Relaxed structures from a DFT study of a kink in the step along [010] on the (100) surface of TiN (Fm-3m); unreconstructed, from the vicinal (21 -1 5) surface with kinks 10.5 Å apart and terraces 8.8 Å wide

They can include metastable forms, forms that only their symmetry keeps from distorting, and reference structures, such as a clean host or a free molecule. Many lattices were held, and may come from another functional.

A slab (24 N and 24 Ti atoms), relaxed in PBEsol:
48
Lattice="4.2109 0 0 2.1054 8.681 0 0 0 23.7" pbc="T T F"
N 3.158 2.726 5.934
Ti 1.053 2.796 6.102
N 5.264 4.667 6.465
Ti 3.158 4.646 6.661
N 3.158 6.671 6.963
Ti 5.264 6.616 7.161
N 5.264 8.643 7.476
Ti 3.158 8.574 7.626
Ti 3.158 1.94 7.89
N 1.053 2.031 7.929
N 3.158 4.077 8.53
Ti 1.053 4.075 8.573
Ti 3.158 6.129 9.109
N 5.264 6.129 9.067
N 3.158 8.174 9.556
Ti 5.264 8.186 9.592
Ti 1.053 1.547 9.994
N 3.158 1.534 10.038
Ti 3.158 3.568 10.539
N 1.053 3.567 10.595
N 3.158 5.605 11.122
Ti 5.264 5.627 11.074
Ti 3.158 7.668 11.577
N 5.264 7.651 11.636
N 1.053 1.03 12.064
Ti 3.158 1.013 12.123
Ti 1.053 3.054 12.626
N 3.158 3.076 12.578
N 5.264 5.114 13.105
Ti 3.158 5.113 13.161
N 3.158 7.147 13.662
Ti 5.264 7.134 13.706
Ti 1.053 0.495 14.108
N 3.158 0.507 14.144
N 1.053 2.552 14.633
Ti 3.158 2.552 14.591
Ti 5.264 4.606 15.127
N 3.158 4.604 15.17
Ti 3.158 6.741 15.81
N 5.264 6.65 15.771
Ti 3.158 0.107 16.074
N 1.053 0.038 16.224
Ti 1.053 2.065 16.539
N 3.158 2.01 16.737
Ti 3.158 4.035 17.039
N 1.053 4.013 17.235
Ti 5.264 5.885 17.598
N 3.158 5.955 17.766

A slab (62 N and 63 Ti atoms), relaxed in PBEsol:
125
Lattice="10.7357 0 0 -0.4129 8.9231 0 0 0 24.1" pbc="T T F"
Ti 8.475 2.173 6.124
N 6.573 2.474 6.066
N 2.518 3.244 6.274
Ti 4.565 2.941 6.352
N 9.1 3.953 6.407
Ti 0.556 3.624 6.528
N 4.959 4.782 6.686
Ti 7.013 4.388 6.775
N 0.834 5.529 6.866
Ti 2.905 5.155 6.974
N 7.44 6.354 7.039
Ti 9.501 5.881 7.128
N 3.308 7.133 7.248
Ti 5.369 6.694 7.344
N 9.922 7.89 7.43
Ti 1.235 7.464 7.527
N 5.773 8.688 7.639
Ti 7.851 8.217 7.671
N 2.063 0.538 7.825
Ti 4.108 0.085 7.888
N 8.66 1.385 7.93
Ti 0.04 0.881 7.985
Ti 6.564 1.71 8.082
N 4.534 2.189 8.184
Ti 2.467 2.495 8.272
N 0.426 2.981 8.384
Ti 9.094 3.382 8.545
N 7.014 3.811 8.645
Ti 4.952 4.201 8.793
N 2.894 4.597 8.852
Ti 0.837 4.988 8.983
N 9.504 5.401 9.036
Ti 7.443 5.815 9.193
N 5.368 6.217 9.25
Ti 3.299 6.613 9.399
N 1.236 7.004 9.446
Ti 9.912 7.417 9.557
N 7.849 7.823 9.608
Ti 5.79 8.232 9.748
N 3.716 8.617 9.819
Ti 2.061 0.094 9.94
N -0.004 0.496 9.982
Ti 8.661 0.924 10.026
N 6.603 1.3 10.184
Ti 4.541 1.712 10.24
N 2.478 2.092 10.385
Ti 0.421 2.498 10.422
N 9.09 2.902 10.59
Ti 7.023 3.301 10.646
N 4.955 3.7 10.811
Ti 2.885 4.106 10.863
N 0.825 4.496 11.009
Ti 9.499 4.917 11.051
N 7.435 5.305 11.203
Ti 5.369 5.72 11.257
N 3.3 6.103 11.412
Ti 1.234 6.526 11.462
N 9.908 6.911 11.6
Ti 7.849 7.332 11.642
N 5.781 7.715 11.793
Ti 3.714 8.125 11.839
Ti 0 0 12.05
N 1.65 8.513 11.992
N 8.672 0.41 12.108
Ti 6.609 0.798 12.261
N 4.542 1.208 12.307
Ti 2.474 1.592 12.458
N 0.415 2.013 12.5
Ti 9.089 2.397 12.638
N 7.023 2.82 12.688
Ti 4.953 3.203 12.843
N 2.888 3.618 12.897
Ti 0.824 4.006 13.049
N 9.498 4.427 13.091
Ti 7.438 4.817 13.237
N 5.367 5.223 13.289
Ti 3.299 5.622 13.454
N 1.232 6.021 13.51
Ti 9.902 6.425 13.678
N 7.845 6.831 13.715
Ti 5.782 7.211 13.86
N 3.72 7.623 13.916
Ti 1.662 7.999 14.074
N 10.326 8.427 14.118
Ti 8.262 8.829 14.16
N 6.606 0.306 14.281
Ti 4.532 0.691 14.352
N 2.474 1.101 14.492
Ti 0.411 1.506 14.543
N 9.087 1.919 14.654
Ti 7.024 2.31 14.701
N 4.955 2.706 14.85
Ti 2.88 3.108 14.907
N 0.818 3.522 15.064
Ti 9.486 3.935 15.117
N 7.429 4.326 15.248
Ti 5.371 4.722 15.307
N 3.309 5.112 15.455
Ti 1.229 5.541 15.555
N 9.897 5.942 15.716
Ti 7.856 6.428 15.828
N 5.789 6.734 15.916
Ti 3.759 7.213 16.018
Ti 10.283 8.043 16.115
N 1.663 7.538 16.17
Ti 6.215 8.838 16.212
N 8.26 8.385 16.275
Ti 2.472 0.706 16.429
N 4.55 0.235 16.461
Ti 9.088 1.459 16.573
N 0.401 1.033 16.67
Ti 4.954 2.229 16.756
N 7.015 1.79 16.852
Ti 0.822 3.042 16.972
N 2.883 2.569 17.061
Ti 7.418 3.768 17.126
N 9.489 3.394 17.234
Ti 3.309 4.535 17.325
N 5.364 4.141 17.414
Ti 9.766 5.299 17.572
N 1.222 4.97 17.693
Ti 5.758 5.982 17.748
N 7.805 5.679 17.826
N 3.749 6.449 18.034
Ti 1.848 6.75 17.976

A slab (63 N and 62 Ti atoms), relaxed in PBEsol:
125
Lattice="10.7357 0 0 -0.4129 8.9231 0 0 0 24.1" pbc="T T F"
N 8.452 2.119 6.04
Ti 6.586 2.585 6.243
N 4.522 2.885 6.173
Ti 2.521 3.339 6.445
N 0.479 3.641 6.39
Ti 9.197 3.874 6.59
N 7.001 4.4 6.584
N 2.887 5.178 6.785
Ti 4.944 4.782 6.876
N 9.505 5.924 6.948
Ti 0.806 5.549 7.061
N 5.372 6.751 7.148
Ti 7.453 6.291 7.234
N 1.238 7.528 7.339
Ti 3.3 7.09 7.444
N 7.849 8.287 7.533
Ti 9.906 7.869 7.61
N 4.122 0.16 7.741
Ti 8.697 1.338 7.812
Ti 5.768 8.616 7.787
N 0.005 0.937 7.931
Ti 2.05 0.476 7.981
N 6.594 1.8 8.074
Ti 4.491 2.106 8.143
N 2.472 2.588 8.278
Ti 0.418 2.896 8.363
N 9.098 3.377 8.489
Ti 7.021 3.809 8.681
N 4.95 4.205 8.745
Ti 2.894 4.604 8.891
N 0.825 4.993 8.941
Ti 9.503 5.398 9.07
N 7.442 5.82 9.141
Ti 5.378 6.218 9.29
N 3.303 6.619 9.355
Ti 1.234 7.009 9.484
N 9.907 7.411 9.528
Ti 7.853 7.842 9.649
N 5.785 8.227 9.715
N 2.063 0.098 9.906
Ti 3.726 8.635 9.855
Ti 10.71 0.496 10.043
N 8.665 0.901 10.066
Ti 6.611 1.321 10.15
N 4.544 1.7 10.276
Ti 2.481 2.119 10.333
N 0.414 2.495 10.477
Ti 9.093 2.886 10.525
N 7.028 3.301 10.702
Ti 4.955 3.698 10.752
N 2.888 4.101 10.913
Ti 0.818 4.516 10.96
N 9.497 4.896 11.1
Ti 7.438 5.313 11.147
N 5.37 5.703 11.308
Ti 3.299 6.117 11.364
N 1.233 6.505 11.513
Ti 9.905 6.923 11.544
N 7.845 7.314 11.693
Ti 5.782 7.73 11.732
N 3.716 8.112 11.893
Ti 1.654 8.523 11.925
N 0 0 12.05
Ti 8.669 0.401 12.175
N 6.607 0.811 12.207
Ti 4.541 1.193 12.368
N 2.478 1.609 12.407
Ti 0.417 2 12.556
N 9.09 2.419 12.587
Ti 7.024 2.806 12.736
N 4.953 3.22 12.792
Ti 2.885 3.61 12.953
N 0.826 4.027 13
Ti 9.505 4.407 13.14
N 7.435 4.822 13.187
Ti 5.368 5.225 13.348
N 3.295 5.622 13.398
Ti 1.23 6.037 13.575
N 9.909 6.428 13.623
Ti 7.842 6.804 13.767
N 5.779 7.223 13.824
Ti 3.712 7.602 13.95
N 1.658 8.022 14.034
Ti -0.387 8.427 14.057
Ti 6.597 0.288 14.245
N 8.26 8.825 14.194
N 4.538 0.696 14.385
Ti 2.47 1.081 14.451
N 0.415 1.512 14.572
Ti 9.088 1.914 14.616
N 7.02 2.304 14.745
Ti 4.945 2.705 14.81
N 2.881 3.103 14.959
Ti 0.82 3.525 15.03
N 9.498 3.93 15.159
Ti 7.429 4.319 15.209
N 5.373 4.718 15.355
Ti 3.302 5.114 15.419
N 1.224 5.546 15.611
Ti 9.905 6.027 15.737
N 7.851 6.335 15.822
Ti 5.832 6.817 15.957
N 3.729 7.123 16.026
Ti 8.273 8.447 16.119
N 10.318 7.987 16.169
Ti 4.555 0.307 16.313
Ti 1.626 7.585 16.288
N 6.201 8.763 16.359
Ti 0.417 1.054 16.49
N 2.474 0.636 16.567
Ti 7.022 1.833 16.656
N 9.085 1.395 16.761
Ti 2.87 2.632 16.866
N 4.951 2.172 16.952
Ti 9.517 3.374 17.039
N 0.818 2.999 17.152
Ti 5.379 4.141 17.224
N 7.436 3.745 17.315
N 3.321 4.524 17.516
Ti 1.126 5.05 17.51
N 9.844 5.283 17.71
Ti 7.802 5.585 17.655
N 5.801 6.038 17.927
Ti 3.737 6.338 17.857
N 1.87 6.805 18.06

A slab (18 N and 18 Ti atoms), relaxed in PBEsol:
36
Lattice="4.2109 0 0 2.1054 8.681 0 0 0 20.7" pbc="T T F"
N 3.158 0.165 5.973
Ti 1.053 0.24 6.134
N 1.053 2.114 6.494
Ti 3.158 2.083 6.691
N 3.158 4.11 6.998
Ti 1.053 4.051 7.179
N 5.264 6.085 7.531
Ti 3.158 6.036 7.643
Ti 5.264 8.076 7.903
N 3.158 8.151 7.981
Ti 1.053 1.505 8.578
N 3.158 1.514 8.587
N 1.053 3.579 9.072
Ti 3.158 3.572 9.144
N 3.158 5.635 9.553
Ti 5.264 5.642 9.646
N 5.264 7.677 10.043
Ti 3.158 7.693 10.051
Ti 3.158 0.988 10.649
N 1.053 1.004 10.657
Ti 1.053 3.039 11.054
N 3.158 3.046 11.147
Ti 3.158 5.109 11.556
N 5.264 5.102 11.628
N 3.158 7.167 12.113
Ti 5.264 7.176 12.122
N 3.158 0.53 12.719
Ti 1.053 0.605 12.797
Ti 3.158 2.645 13.057
N 1.053 2.596 13.169
Ti 5.264 4.63 13.521
N 3.158 4.571 13.702
Ti 3.158 6.598 14.009
N 5.264 6.567 14.206
Ti 5.264 8.441 14.566
N 3.158 8.516 14.727

A slab (47 N and 48 Ti atoms), relaxed in PBEsol:
95
Lattice="10.7357 0 0 -0.4129 8.9231 0 0 0 21.2" pbc="T T F"
Ti 9.723 8.181 6.126
N 7.816 8.49 6.08
N 4.171 0.339 6.287
Ti 6.222 0.04 6.358
N 0.016 1.052 6.413
Ti 2.192 0.725 6.535
N 6.616 1.879 6.697
Ti 8.677 1.473 6.783
N 2.482 2.628 6.87
Ti 4.552 2.246 6.973
Ti 0.414 2.962 7.132
N 9.095 3.441 7.07
Ti 7.024 3.78 7.344
N 4.96 4.225 7.26
Ti 2.882 4.549 7.519
N 0.835 4.976 7.457
Ti 9.507 5.325 7.662
N 7.424 5.779 7.672
Ti 5.351 6.116 7.881
N 3.299 6.557 7.852
Ti 1.267 6.916 7.976
N 9.9 7.399 7.963
Ti 7.814 7.742 8.071
N 5.772 8.204 8.206
Ti 3.702 8.524 8.251
N 2.071 0.074 8.409
Ti 0 0.476 8.525
N 8.666 0.897 8.682
Ti 6.602 1.283 8.78
N 4.546 1.686 8.877
Ti 2.484 2.078 8.966
N 0.419 2.486 9.075
Ti 9.108 2.898 9.209
N 7.023 3.314 9.24
Ti 4.954 3.704 9.408
N 2.888 4.101 9.426
Ti 0.829 4.496 9.58
N 9.505 4.921 9.59
Ti 7.451 5.333 9.784
N 5.368 5.728 9.788
Ti 3.287 6.123 9.973
N 1.23 6.529 9.951
Ti 9.893 6.963 10.028
N 7.843 7.34 10.169
Ti 5.785 7.748 10.262
N 3.716 8.124 10.356
Ti 1.654 8.528 10.46
N 0 0 10.6
Ti 8.669 0.395 10.74
N 6.606 0.799 10.844
Ti 4.538 1.175 10.938
N 2.48 1.583 11.031
Ti 0.43 1.96 11.172
N 9.093 2.394 11.249
Ti 7.036 2.8 11.227
N 4.954 3.195 11.412
Ti 2.872 3.59 11.416
N 0.818 4.002 11.61
Ti 9.494 4.427 11.62
N 7.435 4.822 11.774
Ti 5.369 5.219 11.792
N 3.3 5.609 11.96
Ti 1.214 6.025 11.991
N 9.904 6.437 12.125
Ti 7.839 6.845 12.234
N 5.777 7.238 12.323
Ti 3.721 7.64 12.42
N 1.657 8.026 12.518
Ti 10.323 8.447 12.675
N 8.252 8.85 12.791
Ti 6.621 0.399 12.949
N 4.551 0.719 12.994
Ti 2.509 1.181 13.129
N 0.423 1.524 13.237
Ti 9.056 2.007 13.224
N 7.024 2.366 13.348
Ti 4.971 2.807 13.319
N 2.899 3.144 13.528
Ti 0.816 3.598 13.538
N 9.487 3.948 13.743
Ti 7.441 4.374 13.681
N 5.363 4.699 13.94
Ti 3.299 5.144 13.856
N 1.228 5.482 14.13
Ti 9.909 5.961 14.068
Ti 5.77 6.677 14.227
N 7.841 6.295 14.33
Ti 1.646 7.45 14.417
N 3.707 7.044 14.503
Ti 8.13 8.199 14.665
N 10.307 7.871 14.787
Ti 4.101 8.883 14.842
N 6.152 8.584 14.913
N 2.507 0.434 15.12
Ti 0.6 0.742 15.074

A slab (48 N and 47 Ti atoms), relaxed in PBEsol:
95
Lattice="10.7357 0 0 -0.4129 8.9231 0 0 0 21.2" pbc="T T F"
N 9.7 8.134 6.054
Ti 7.827 8.604 6.25
N 5.764 8.901 6.181
N 2.123 0.734 6.415
Ti 4.175 0.437 6.455
Ti 0.108 0.979 6.603
N 8.654 1.495 6.597
N 4.539 2.278 6.787
Ti 6.594 1.87 6.878
N 0.42 3.025 6.941
Ti 2.454 2.64 7.069
Ti 9.108 3.382 7.237
N 7.021 3.846 7.16
Ti 4.953 4.179 7.442
N 2.889 4.62 7.364
Ti 0.821 4.959 7.615
N 9.503 5.381 7.563
Ti 7.422 5.725 7.784
N 5.36 6.18 7.768
Ti 9.937 7.371 7.816
Ti 3.288 6.508 7.988
N 1.246 6.958 7.958
N 7.837 7.815 8.098
Ti 5.731 8.141 8.132
N 3.708 8.6 8.308
Ti 1.653 8.918 8.369
N 0.012 0.467 8.52
Ti 8.67 0.891 8.677
N 6.603 1.294 8.772
Ti 4.538 1.687 8.874
N 2.475 2.082 8.969
Ti 0.423 2.488 9.051
N 9.097 2.914 9.131
Ti 7.031 3.307 9.3
N 4.955 3.719 9.332
Ti 2.888 4.095 9.515
N 0.825 4.513 9.515
Ti 9.507 4.943 9.698
N 7.439 5.337 9.687
Ti 5.383 5.744 9.887
N 3.295 6.128 9.891
Ti 1.196 6.532 10.08
N 9.905 6.944 10.056
Ti 7.863 7.357 10.176
N 5.786 7.733 10.256
Ti 3.724 8.153 10.37
N 1.648 8.517 10.469
Ti 0 0 10.6
N 8.674 0.406 10.731
Ti 6.599 0.77 10.83
N 4.537 1.19 10.944
Ti 2.46 1.566 11.024
N 0.418 1.979 11.144
Ti 9.127 2.391 11.12
N 7.028 2.795 11.309
Ti 4.94 3.179 11.313
N 2.884 3.586 11.513
Ti 0.816 3.98 11.502
N 9.498 4.41 11.685
Ti 7.435 4.828 11.685
N 5.368 5.204 11.868
Ti 3.291 5.616 11.9
N 1.225 6.009 12.069
Ti 9.9 6.435 12.149
N 7.848 6.842 12.231
Ti 5.785 7.236 12.326
N 3.72 7.629 12.428
Ti 1.653 8.033 12.523
N 10.311 8.456 12.68
Ti 8.67 0.005 12.831
N 6.614 0.323 12.892
Ti 4.591 0.782 13.068
N 2.486 1.108 13.102
N 9.076 1.965 13.242
Ti 7.035 2.415 13.212
Ti 0.386 1.553 13.384
N 4.963 2.743 13.432
Ti 2.901 3.198 13.416
N 0.82 3.542 13.637
Ti 9.502 3.964 13.585
N 7.434 4.303 13.836
Ti 5.369 4.744 13.758
N 3.302 5.077 14.04
Ti 1.215 5.541 13.963
Ti 7.869 6.283 14.131
N 9.903 5.898 14.259
Ti 3.729 7.053 14.322
N 5.784 6.645 14.413
N 1.669 7.428 14.603
Ti 10.214 7.944 14.597
Ti 6.148 8.486 14.745
N 8.2 8.189 14.785
N 4.558 0.023 15.019
Ti 2.496 0.319 14.95
N 0.623 0.789 15.146
